Relaxed structures from a DFT study of interstitial H in amorphous In-Ga-Zn oxide (In:Ga:Zn = 2:2:1)

They can include metastable forms and reference structures, such as a clean host or a free molecule. Learned potentials proposed many of the starting structures, and made any amorphous part.

A periodic cell (Ga28HIn28O98Zn14, charge +1), relaxed in r2SCAN:
169
Lattice="13.0712 0 0 0 13.0712 0 0 0 13.0712" pbc="T T T"
O 12.803 6.322 0.091
O 7.401 12.605 0.104
O 1.316 3.933 0.22
Ga 1.569 5.818 0.397
Ga 11.132 10.45 0.4
O 1.455 11.978 0.409
Ga 7.396 5.405 0.45
O 7.794 7.205 0.458
O 8.851 4.225 0.601
In 10.941 5.159 0.607
O 3.463 5.486 0.708
O 7.126 10.06 0.723
In 11.052 1.05 0.96
In 6.118 8.331 1.141
O 12.485 9.374 1.057
Ga 1.092 10.331 1.138
In 5.662 11.531 1.096
O 10.327 11.976 1.051
O 6.518 1.877 1.233
O 11.6 3.295 1.216
O 4.387 9.795 1.276
O 3.962 3.029 1.442
O 4.255 13.063 1.355
Ga 4.881 1.587 2.028
In 12.701 7.592 2.038
Zn 4.623 4.792 2.101
O 6.594 4.983 2.074
In 8.097 2.877 2.242
O 1.267 6.349 2.238
O 9.395 1.313 2.266
O 10.964 6.475 2.259
In 8.678 12.405 2.253
O 2.009 9.564 2.607
O 0.051 11.294 2.679
O 12.185 1.132 2.756
In 12.814 3.147 2.799
O 6.746 12.118 2.875
O 5.306 8.029 3.017
Ga 3.861 9.345 3.057
O 1.6 3.655 3.443
Ga 0.197 12.898 3.463
Ga 2.102 5.474 3.617
O 9.39 4.41 3.749
Ga 10.013 6.18 3.741
O 4.433 1.47 3.82
O 3.908 5.453 3.765
O 1.86 0.48 3.894
Ga 0.76 10.078 3.892
O 7.005 2.963 4.029
O 12.698 8.633 4.036
O 4.48 11 4.032
In 7.244 5.042 4.111
O 8.349 6.896 4.104
O 9.695 12.159 4.078
Zn 3.601 12.729 4.102
Zn 2.69 2.278 4.206
Zn 10.791 0.661 4.336
Ga 6.217 11.622 4.562
O 12.066 3.734 4.659
O 3.381 8.615 4.747
In 4.765 7.043 4.869
Zn 5.964 1.759 5.099
O 12.48 0.015 5.165
Ga 10.308 3.582 5.188
O 1.406 5.725 5.277
O 10.824 6.863 5.281
O 9.788 1.876 5.418
O 7.41 10.472 5.409
O 1.295 10.937 5.359
Ga 11.716 8.514 5.55
Zn 0.63 3.852 5.729
O 6.069 5.513 5.687
O 10.142 9.432 5.83
O 6.093 13.012 5.766
In 8.722 7.853 5.905
In 9.287 11.344 5.883
In 3.208 10.308 5.972
In 1.251 0.025 6.118
O 2.012 2.393 6.122
O 3.277 12.56 6.168
O 6.673 8.012 6.407
O 9.991 4.586 6.707
O 5.109 2.516 6.777
O 4.128 6.992 6.971
Ga 6.634 9.767 6.984
Zn 6.207 4.072 7.059
In 2.173 6.004 7.115
O 5.03 10.511 7.106
In 11.447 6.054 7.19
O 12.411 7.97 7.22
In 9.461 1.571 7.448
Ga 3.349 2.719 7.426
O 0.108 4.839 7.371
O 9.214 12.571 7.518
In 4.825 12.633 7.551
O 7.872 2.937 7.677
Ga 5.882 6.857 7.675
O 2.341 9.755 7.769
O 9.204 7.15 7.862
O 11.49 2.038 7.973
O 8.066 9.939 8.14
O 2.918 4.34 8.167
O 0.924 13.022 8.177
O 6.739 5.433 8.349
In 8.813 4.981 8.444
Zn 6.455 1.846 8.523
In 3.563 8.46 8.722
Ga 12.488 0.753 8.836
O 3.515 1.514 8.807
In 12.405 3.718 8.937
Ga 12.452 8.798 8.889
O 6.424 13.019 8.941
O 2.159 6.913 8.962
Zn 8.028 11.789 8.965
O 5.538 8.062 9.075
Ga 9.026 8.601 9.063
O 11.023 5.363 9.168
O 13.053 10.445 9.281
In 1.93 11.114 9.33
O 3.917 11.882 9.337
O 10.695 9.217 9.409
O 5.63 3.189 9.604
O 9.24 1.607 9.699
Zn 1.969 1.038 9.765
O 0.289 2.071 9.941
H 8.334 1.755 10.035
In 2.402 5.171 10.094
O 11.598 12.874 10.066
Zn 11.328 10.889 10.236
O 8.421 4.579 10.42
O 12.975 7.848 10.434
O 0.444 4.659 10.508
Zn 4.257 2.262 10.579
O 2.829 9.318 10.566
O 9.223 11.76 10.592
Ga 5.272 12.033 10.568
O 8.179 8.298 10.704
Zn 6.248 8.755 10.717
O 6.601 10.735 10.651
Ga 10.03 0.313 10.826
Ga 6.665 4.077 10.769
O 1.637 12.564 10.908
In 11.971 6.095 11.034
O 3.759 4.242 11.344
Ga 1.487 8.221 11.315
O 5.202 0.626 11.543
O 7.404 2.475 11.61
In 9.382 3.263 11.723
O 11.314 4.013 11.719
O 2.25 6.599 11.797
O 2.741 1.871 11.949
In 0.069 2.927 11.969
O 12.073 11.144 12.049
O 6.194 5.217 12.146
In 8.133 10.875 12.148
Ga 0.231 12.481 12.126
Zn 4.402 6.17 12.23
O 10.245 6.508 12.177
O 5.023 8.14 12.244
O 4.35 11.277 12.175
O 9.894 1.319 12.316
Ga 9.064 7.855 12.292
Ga 3.693 9.542 12.47
Ga 6.689 1.134 12.598
In 3.13 12.988 12.629
O 12.738 1.038 12.746
O 9.712 9.53 12.727
O 1.902 9.144 12.924
Ga 3.1 3.49 12.964

A periodic cell (Ga28HIn28O98Zn14, charge +1), relaxed in HSE06:
169
Lattice="13.0712 0 0 0 13.0712 0 0 0 13.0712" pbc="T T T"
O 12.793 6.321 0.093
O 7.41 12.592 0.102
O 1.311 3.929 0.173
Ga 1.555 5.807 0.391
Ga 11.134 10.46 0.396
O 1.468 11.978 0.409
Ga 7.392 5.41 0.453
O 7.783 7.208 0.454
O 8.842 4.228 0.616
In 10.943 5.166 0.619
O 3.441 5.484 0.697
O 7.104 10.045 0.68
In 11.056 1.054 0.962
In 6.112 8.333 1.137
O 12.488 9.387 1.067
In 5.68 11.528 1.094
O 10.352 11.982 1.079
O 6.505 1.86 1.232
O 11.595 3.308 1.238
Ga 1.103 10.336 1.152
O 4.395 9.81 1.279
O 4.279 13.058 1.323
O 3.964 3.034 1.411
Ga 4.856 1.588 2.006
In 12.696 7.6 2.029
Zn 4.603 4.797 2.09
O 6.579 5.003 2.068
O 9.38 1.315 2.227
In 8.075 2.855 2.224
O 1.242 6.345 2.233
O 10.975 6.48 2.265
In 8.705 12.406 2.265
O 2.022 9.56 2.613
O 0.088 11.295 2.69
O 12.181 1.129 2.767
In 12.778 3.143 2.829
O 6.784 12.067 2.861
O 5.301 8.026 3.001
Ga 3.876 9.357 3.061
O 1.576 3.646 3.411
Ga 0.2 12.9 3.466
Ga 2.069 5.46 3.609
O 3.872 5.462 3.744
O 4.415 1.485 3.796
O 9.406 4.436 3.773
Ga 10.035 6.195 3.755
O 1.856 0.46 3.936
Ga 0.776 10.067 3.897
O 7.027 2.981 4.015
O 12.694 8.641 4.038
O 4.49 11.006 4.029
In 7.275 5.061 4.07
O 8.377 6.912 4.117
O 9.7 12.175 4.09
Zn 2.657 2.274 4.214
Zn 3.621 12.744 4.16
Zn 10.807 0.66 4.378
Ga 6.227 11.618 4.549
O 12.062 3.722 4.683
O 3.41 8.622 4.75
In 4.746 7.022 4.841
Zn 5.945 1.78 5.074
Ga 10.304 3.603 5.213
O 12.489 13.048 5.168
O 1.419 5.707 5.287
O 10.845 6.861 5.296
O 9.809 1.893 5.436
O 7.424 10.495 5.413
O 1.31 10.896 5.378
O 6.076 5.528 5.613
Ga 11.72 8.513 5.556
O 6.049 13.021 5.722
Zn 0.623 3.852 5.753
O 10.14 9.425 5.826
In 8.74 7.835 5.925
In 9.305 11.332 5.872
In 3.226 10.286 5.986
O 2.028 2.424 6.122
In 1.24 13.02 6.128
O 3.269 12.535 6.194
O 6.707 8.018 6.437
O 9.992 4.615 6.724
O 5.116 2.543 6.771
Zn 6.238 4.098 6.992
O 4.139 6.974 6.955
Ga 6.661 9.775 6.975
In 2.202 5.977 7.109
O 5.056 10.511 7.083
In 11.451 6.065 7.214
O 12.396 7.98 7.233
Ga 3.355 2.727 7.426
O 0.093 4.843 7.383
In 9.45 1.573 7.45
In 4.838 12.602 7.541
O 9.223 12.578 7.483
O 7.881 2.944 7.653
Ga 5.881 6.874 7.678
O 2.385 9.758 7.79
O 9.22 7.165 7.88
O 11.462 2.06 7.996
O 2.91 4.335 8.181
O 8.067 9.951 8.154
O 0.896 13.043 8.169
O 6.761 5.444 8.292
In 8.812 4.985 8.45
Zn 6.437 1.866 8.481
In 3.541 8.421 8.744
Ga 12.47 0.773 8.834
O 3.501 1.527 8.806
In 12.391 3.728 8.939
O 2.15 6.888 8.943
Ga 12.452 8.798 8.902
Zn 8.042 11.818 8.944
O 6.422 13.026 8.892
O 5.501 8.024 9.102
Ga 9.037 8.621 9.071
O 11.022 5.369 9.182
O 0.015 10.431 9.288
O 3.919 11.884 9.331
O 10.704 9.243 9.41
In 1.957 11.087 9.364
O 5.648 3.177 9.626
Zn 1.948 1.026 9.741
O 9.199 1.585 9.693
O 0.27 2.08 9.948
O 11.562 12.878 10.029
H 8.315 1.767 10.054
In 2.369 5.167 10.097
Zn 11.362 10.908 10.226
O 8.424 4.546 10.411
O 12.968 7.843 10.443
O 0.417 4.661 10.506
Zn 4.261 2.245 10.565
O 2.814 9.3 10.57
O 9.194 11.777 10.598
Ga 5.266 12.015 10.569
O 8.19 8.305 10.709
Zn 6.247 8.742 10.719
O 6.583 10.721 10.659
Ga 10.013 0.318 10.818
Ga 6.677 4.051 10.792
O 1.632 12.561 10.906
In 11.959 6.097 11.045
O 3.739 4.257 11.331
Ga 1.472 8.221 11.335
O 5.23 0.6 11.528
O 7.419 2.467 11.643
In 9.381 3.269 11.748
O 11.3 4.026 11.746
O 2.224 6.597 11.793
O 2.784 1.852 11.946
In 0.036 2.93 11.965
O 6.201 5.208 12.146
In 8.12 10.872 12.133
O 12.07 11.172 12.053
Ga 0.245 12.49 12.142
Zn 4.392 6.152 12.222
O 10.245 6.52 12.197
O 4.33 11.268 12.165
O 9.939 1.337 12.298
Ga 9.063 7.866 12.305
O 5.01 8.131 12.258
Ga 3.694 9.536 12.487
Ga 6.689 1.113 12.601
In 3.139 12.978 12.621
O 9.704 9.545 12.739
O 12.746 1.046 12.757
Ga 3.092 3.485 12.94
O 1.902 9.155 12.928

A periodic cell (Ga28HIn28O98Zn14, charge -1), relaxed in r2SCAN:
169
Lattice="13.0712 0 0 0 13.0712 0 0 0 13.0712" pbc="T T T"
O 12.781 6.284 0.116
O 7.309 12.623 0.225
O 1.293 3.938 0.261
Ga 7.21 5.213 0.253
O 7.65 7.084 0.305
Ga 1.562 5.803 0.39
Ga 11.095 10.358 0.396
O 1.418 11.95 0.466
O 8.819 4.158 0.604
In 10.817 5.107 0.611
O 3.502 5.603 0.61
O 7.205 10.059 0.862
In 10.976 0.946 0.988
In 6.144 8.334 1.119
O 12.454 9.329 1.108
O 10.183 11.847 1.055
O 11.62 3.248 1.157
Ga 1.043 10.306 1.179
O 6.492 1.95 1.286
O 4.391 9.935 1.271
O 3.906 3.04 1.441
In 5.776 11.551 1.351
O 4.31 13.066 1.47
Zn 4.61 4.837 1.98
O 6.558 5.031 2.032
Ga 4.87 1.649 2.084
In 12.657 7.531 2.066
O 1.243 6.314 2.236
In 8.132 2.88 2.257
O 10.915 6.432 2.278
O 9.38 1.262 2.35
In 8.761 12.324 2.539
O 2.026 9.557 2.594
O 12.175 1.044 2.758
In 12.737 3.065 2.804
O 0.064 11.247 2.76
O 5.209 8.05 2.931
Ga 3.867 9.448 3.032
O 6.833 12.044 3.126
O 1.532 3.54 3.415
Ga 0.266 12.873 3.486
Ga 1.985 5.339 3.589
O 3.782 5.382 3.633
O 9.385 4.431 3.788
Ga 10.043 6.194 3.84
O 1.949 0.446 3.856
O 4.474 1.552 3.88
Ga 0.855 10.05 3.959
O 7.043 3.031 4.051
In 7.234 5.118 4.062
O 12.798 8.602 4.074
O 4.556 11.02 4.053
Zn 3.734 12.772 4.115
O 8.4 6.944 4.211
O 9.938 12.135 4.222
Zn 2.681 2.259 4.251
Zn 10.914 0.7 4.497
O 12.006 3.607 4.672
In 4.472 7.037 4.667
O 3.331 8.725 4.736
Ga 6.316 11.432 4.892
Zn 6.055 1.795 5.133
O 12.617 0.071 5.201
Ga 10.241 3.557 5.233
O 1.387 5.601 5.281
O 11.054 6.767 5.253
O 7.735 10.286 5.293
O 5.852 5.663 5.423
O 1.438 10.977 5.372
O 9.776 1.839 5.523
Ga 11.801 8.443 5.583
O 6.335 -0.001 5.805
Zn 0.509 3.778 5.794
In 8.541 8.267 5.824
O 10.304 9.44 5.915
In 3.384 10.427 6.001
In 9.379 11.347 6.012
In 1.37 0.034 6.151
O 1.944 2.349 6.156
O 3.431 12.667 6.199
O 6.579 8.072 6.484
O 5.396 10.766 6.749
O 4.984 2.325 6.814
O 9.992 4.548 6.751
O 4.021 6.959 6.959
Ga 5.834 6.498 7.09
In 2.06 5.92 7.153
In 11.352 6.084 7.251
O 12.502 7.919 7.267
O 0.057 4.83 7.406
Ga 3.255 2.636 7.484
In 9.596 1.563 7.597
Ga 6.356 9.509 7.632
In 5.058 12.94 7.563
O 9.327 12.543 7.66
Zn 6.121 3.532 7.774
O 9.223 7.179 7.753
O 2.566 9.802 7.772
O 11.687 1.998 7.93
O 7.994 2.893 7.911
O 6.695 5.371 8.142
O 2.919 4.297 8.185
O 8.067 9.924 8.214
O 1.014 12.952 8.189
In 8.756 4.959 8.448
In 3.521 8.308 8.754
Ga 12.632 0.726 8.888
Ga 12.485 8.788 8.909
O 3.422 1.555 8.969
In 12.395 3.708 9.011
O 2.101 6.832 9
O 5.559 8.518 9.014
Ga 9.073 8.546 9.04
Zn 8.106 11.762 9.096
O 6.565 0.016 9.17
O 10.996 5.351 9.219
O 4.107 11.891 9.214
O 0.092 10.399 9.315
In 2.039 11.195 9.265
O 10.723 9.229 9.389
Zn 7.338 1.818 9.608
O 5.87 3.245 9.714
O 9.42 1.706 9.767
H 5.589 6.61 9.979
O 0.278 2.067 10.055
In 2.48 5.089 10.147
O 11.716 12.844 10.119
Zn 2.019 1.185 10.196
Zn 11.38 10.881 10.248
Zn 4.456 2.246 10.503
O 8.297 4.712 10.464
O 5.145 5.94 10.523
O 12.944 7.852 10.483
O 0.466 4.648 10.556
O 8.144 8.186 10.629
O 2.839 9.282 10.56
Ga 5.337 12.112 10.573
O 9.332 11.771 10.698
Ga 10.117 0.366 10.814
Zn 6.299 8.935 10.775
O 6.717 10.845 10.784
O 1.663 12.476 10.933
Ga 6.476 4.486 10.981
In 11.985 6.071 11.081
Ga 1.46 8.263 11.317
O 3.666 3.878 11.354
O 5.117 0.701 11.621
O 7.371 2.364 11.596
In 9.304 3.193 11.572
O 11.243 3.989 11.7
O 2.202 6.606 11.771
In 13.021 2.893 12.107
O 12.087 11.072 12.096
O 4.335 11.327 12.093
Ga 0.234 12.437 12.124
O 2.409 1.673 12.188
Zn 4.225 6.509 12.181
O 10.25 6.511 12.198
Ga 8.985 7.781 12.244
O 5.053 8.325 12.259
In 8.233 10.994 12.326
O 9.866 1.288 12.363
Ga 3.676 9.65 12.468
Ga 6.65 1.141 12.687
O 9.68 9.445 12.704
O 12.652 0.948 12.776
In 3.145 12.905 12.769
O 1.9 9.17 12.927
Ga 2.986 3.286 12.963

A periodic cell (Ga28HIn28O98Zn14, charge -1), relaxed in HSE06:
169
Lattice="13.0712 0 0 0 13.0712 0 0 0 13.0712" pbc="T T T"
O 12.771 6.282 0.111
O 1.284 3.928 0.215
O 7.315 12.604 0.218
Ga 7.219 5.211 0.264
O 7.643 7.089 0.306
Ga 1.544 5.791 0.379
Ga 11.096 10.372 0.406
O 1.44 11.938 0.465
O 8.818 4.156 0.637
In 10.809 5.109 0.621
O 3.474 5.599 0.593
O 7.186 10.043 0.831
In 10.994 0.937 1
In 6.133 8.333 1.099
O 12.456 9.334 1.115
O 10.238 11.861 1.116
O 11.633 3.266 1.174
Ga 1.054 10.299 1.181
O 6.493 1.935 1.283
O 4.391 9.978 1.26
O 3.914 3.046 1.411
In 5.81 11.55 1.376
O 4.348 13.064 1.446
Zn 4.584 4.849 1.968
O 6.534 5.061 2.027
Ga 4.861 1.655 2.064
In 12.646 7.531 2.051
O 1.213 6.303 2.229
O 9.383 1.258 2.334
In 8.127 2.851 2.251
O 10.921 6.428 2.286
O 2.034 9.55 2.593
In 8.811 12.324 2.573
O 12.18 1.043 2.775
In 12.715 3.058 2.83
O 0.091 11.25 2.761
O 5.192 8.062 2.894
Ga 3.877 9.473 3.017
O 6.892 12.003 3.124
O 1.516 3.539 3.397
Ga 0.277 12.872 3.49
Ga 1.957 5.336 3.584
O 3.75 5.407 3.616
O 9.391 4.446 3.816
O 1.956 0.438 3.861
O 4.466 1.567 3.858
Ga 10.056 6.199 3.853
O 7.055 3.044 4.034
In 7.251 5.128 4.027
Ga 0.864 10.043 3.955
O 4.58 11.034 4.042
O 12.794 8.61 4.076
Zn 3.748 12.785 4.142
Zn 2.658 2.255 4.247
O 8.419 6.952 4.216
O 9.948 12.147 4.265
Zn 10.94 0.699 4.554
In 4.465 7.047 4.625
O 12.001 3.591 4.689
O 3.364 8.746 4.726
Ga 6.331 11.426 4.886
Zn 6.032 1.816 5.124
O 12.644 0.056 5.208
Ga 10.237 3.568 5.256
O 1.392 5.583 5.287
O 11.071 6.757 5.263
O 7.741 10.285 5.317
O 5.865 5.707 5.359
O 1.458 10.968 5.364
O 9.792 1.85 5.552
Ga 11.801 8.436 5.583
Zn 0.504 3.775 5.813
In 8.544 8.259 5.83
O 6.305 13.07 5.777
O 10.299 9.427 5.907
In 3.393 10.423 6
In 9.387 11.326 6.026
In 1.38 0.015 6.161
O 1.944 2.34 6.159
O 3.433 12.658 6.206
O 6.601 8.066 6.503
O 5.4 10.753 6.748
O 4.975 2.338 6.816
O 9.993 4.565 6.766
O 4.024 6.95 6.931
Ga 5.832 6.487 7.047
In 2.086 5.904 7.141
In 11.353 6.088 7.266
O 12.481 7.925 7.275
O 0.049 4.833 7.415
Ga 3.248 2.628 7.49
In 5.074 12.903 7.545
In 9.594 1.555 7.614
Ga 6.357 9.498 7.638
O 9.325 12.543 7.646
Zn 6.127 3.512 7.802
O 9.225 7.188 7.768
O 2.587 9.817 7.774
O 8.004 2.885 7.918
O 11.675 2.006 7.952
O 6.7 5.361 8.093
O 2.9 4.29 8.183
O 8.057 9.921 8.232
O 0.996 12.951 8.184
In 8.746 4.954 8.441
In 3.51 8.308 8.743
Ga 12.628 0.734 8.897
Ga 12.477 8.785 8.916
O 3.391 1.583 8.991
In 12.383 3.715 9.007
O 2.118 6.819 8.975
O 5.537 8.518 9.009
O 6.561 0.007 9.144
Ga 9.076 8.552 9.05
Zn 8.112 11.767 9.091
O 10.996 5.352 9.224
O 4.096 11.911 9.194
O 0.108 10.382 9.317
In 2.039 11.201 9.266
O 10.724 9.241 9.395
Zn 7.34 1.807 9.624
O 5.886 3.241 9.743
O 9.413 1.694 9.774
H 5.603 6.609 9.964
O 0.249 2.077 10.077
In 2.427 5.08 10.134
O 11.689 12.842 10.093
Zn 1.998 1.194 10.22
Zn 11.411 10.887 10.25
Zn 4.447 2.255 10.51
O 0.427 4.654 10.549
O 8.307 4.697 10.451
O 5.189 5.947 10.531
O 12.941 7.838 10.477
O 2.828 9.265 10.547
O 8.154 8.207 10.647
Ga 5.324 12.113 10.556
O 9.305 11.784 10.714
Ga 10.111 0.361 10.82
Zn 6.285 8.925 10.768
O 6.69 10.838 10.78
O 1.639 12.476 10.925
Ga 6.493 4.502 10.984
In 11.964 6.075 11.086
O 3.633 3.899 11.332
Ga 1.455 8.258 11.311
O 5.144 0.688 11.604
O 7.402 2.33 11.612
In 9.3 3.184 11.575
O 11.216 4.006 11.727
O 2.182 6.598 11.756
O 4.291 11.323 12.042
In 12.969 2.903 12.118
O 12.081 11.099 12.111
Ga 0.249 12.442 12.148
O 2.478 1.653 12.179
Zn 4.199 6.498 12.154
O 10.25 6.528 12.222
Ga 8.985 7.797 12.265
O 5.031 8.32 12.267
In 8.197 10.976 12.301
O 9.933 1.306 12.359
Ga 3.67 9.654 12.464
Ga 6.652 1.119 12.688
O 9.671 9.467 12.729
O 12.683 0.957 12.805
In 3.162 12.891 12.776
Ga 2.98 3.29 12.943
O 1.898 9.172 12.915

A periodic cell (Ga28HIn28O98Zn14, charge -1), relaxed in r2SCAN:
169
Lattice="13.0712 0 0 0 13.0712 0 0 0 13.0712" pbc="T T T"
O 12.733 6.276 0.091
O 1.253 3.847 0.205
O 7.415 12.524 0.222
Ga 7.351 5.412 0.433
Ga 1.469 5.752 0.379
Ga 11.123 10.455 0.41
O 1.474 11.955 0.43
O 8.814 4.206 0.494
O 7.895 7.165 0.513
In 10.809 5.164 0.562
O 7.043 9.917 0.617
O 3.329 5.336 0.657
In 11.011 0.999 0.945
O 11.631 3.311 1.093
H 5.335 6.569 1.085
O 12.467 9.363 1.085
O 10.301 11.959 1.095
In 6.069 8.208 1.204
Ga 1.084 10.315 1.167
In 5.701 11.422 1.213
O 4.359 9.739 1.274
O 6.567 1.768 1.362
O 4.06 3.018 1.373
O 4.309 13.005 1.393
Ga 4.88 1.562 2.048
Zn 4.692 4.832 2.013
O 6.723 4.815 2.125
In 12.633 7.569 2.075
O 9.375 1.366 2.246
O 1.2 6.308 2.23
O 10.863 6.487 2.242
In 8.078 2.96 2.266
In 8.654 12.453 2.336
O 2.028 9.589 2.623
O 12.214 1.153 2.711
In 12.883 3.159 2.665
O 0.073 11.307 2.704
O 6.783 11.917 2.99
Ga 3.873 9.409 3.11
O 5.449 8.314 3.244
O 1.677 3.638 3.343
Ga 0.244 12.934 3.437
Ga 2.14 5.46 3.568
O 3.95 5.598 3.637
O 4.462 1.513 3.84
O 9.386 4.434 3.762
Ga 9.981 6.219 3.8
O 1.918 0.491 3.856
Ga 0.815 10.109 3.93
O 12.735 8.681 4.037
O 7.073 2.961 4.141
O 4.475 11.028 4.067
O 9.779 12.218 4.086
Zn 3.678 12.774 4.145
Zn 2.703 2.284 4.227
In 7.236 5.006 4.312
O 8.324 6.88 4.274
Zn 10.867 0.707 4.371
O 12.106 3.673 4.547
O 3.295 8.667 4.791
Ga 6.26 11.402 4.755
In 4.742 7.155 4.861
O 12.554 0.07 5.144
Zn 6.021 1.727 5.118
Ga 10.356 3.575 5.146
O 1.459 5.626 5.248
O 11.022 6.843 5.183
O 7.622 10.268 5.316
O 1.366 11.002 5.375
O 9.837 1.883 5.463
Ga 11.722 8.532 5.535
Zn 0.592 3.805 5.693
O 6.267 12.99 5.744
O 5.936 5.533 5.801
In 8.466 8.277 5.823
O 10.21 9.492 5.868
In 9.279 11.406 5.871
In 3.296 10.402 6.001
In 1.303 0.056 6.124
O 1.967 2.371 6.129
O 3.357 12.664 6.202
O 6.471 8.031 6.438
O 10.148 4.61 6.644
O 4.979 2.325 6.754
O 5.269 10.738 6.815
O 4.022 6.991 7.017
In 2.157 5.913 7.119
In 11.557 6.066 7.091
O 12.458 7.993 7.208
O 0.163 4.789 7.37
Ga 5.806 6.578 7.433
In 9.48 1.623 7.512
Ga 3.28 2.651 7.468
O 9.231 12.59 7.53
In 4.986 12.876 7.541
O 8.058 3.183 7.636
Ga 6.307 9.502 7.587
Zn 6.173 3.51 7.666
O 9.027 7.184 7.748
O 2.454 9.802 7.771
O 11.567 2.046 7.949
O 2.981 4.314 8.198
O 8.018 9.883 8.171
O 0.965 13.02 8.176
In 8.873 5.055 8.334
O 6.538 5.427 8.617
Ga 12.547 0.758 8.848
In 3.469 8.369 8.771
O 3.452 1.567 8.943
O 5.552 8.355 8.913
Ga 12.445 8.81 8.883
In 12.354 3.733 8.96
O 2.078 6.846 8.974
Zn 8.081 11.745 8.957
O 11.044 5.463 9.085
Ga 9.014 8.54 9.055
O 6.509 12.995 9.092
O 4.014 11.874 9.233
O 0 10.45 9.259
In 1.958 11.198 9.269
O 10.676 9.202 9.384
O 5.861 3.091 9.614
O 9.18 1.626 9.656
Zn 7.189 1.635 9.765
O 0.239 2.084 10.017
O 11.603 12.857 10.022
Zn 1.975 1.186 10.055
In 2.369 5.13 10.137
Zn 11.33 10.891 10.231
O 8.434 4.646 10.339
Ga 6.597 4.579 10.424
O 12.94 7.874 10.448
O 0.395 4.669 10.521
O 2.742 9.327 10.537
Ga 5.3 12.023 10.542
Zn 4.376 2.28 10.595
O 9.249 11.742 10.604
Ga 10.005 0.351 10.707
O 8.148 8.24 10.694
Zn 6.229 8.774 10.737
O 6.625 10.719 10.662
O 1.65 12.54 10.922
In 11.937 6.112 11.003
O 3.757 4.138 11.288
Ga 1.444 8.229 11.338
O 5.237 0.598 11.582
In 9.262 3.182 11.578
O 11.188 4.017 11.593
O 7.354 2.339 11.659
O 2.194 6.587 11.811
O 2.767 1.797 11.983
In 12.932 2.93 12.041
O 6.179 5.336 12.043
O 10.248 6.55 12.129
O 4.919 8.18 12.065
O 12.085 11.124 12.058
O 4.344 11.258 12.14
Ga 0.252 12.454 12.144
O 9.965 1.306 12.249
In 8.134 10.868 12.166
Ga 9.038 7.859 12.302
Zn 4.383 6.274 12.392
Ga 3.671 9.551 12.448
Ga 6.699 1.056 12.724
O 9.714 9.534 12.715
In 3.175 12.937 12.671
O 12.752 0.994 12.791
O 1.884 9.144 12.933
Ga 3.07 3.455 12.95
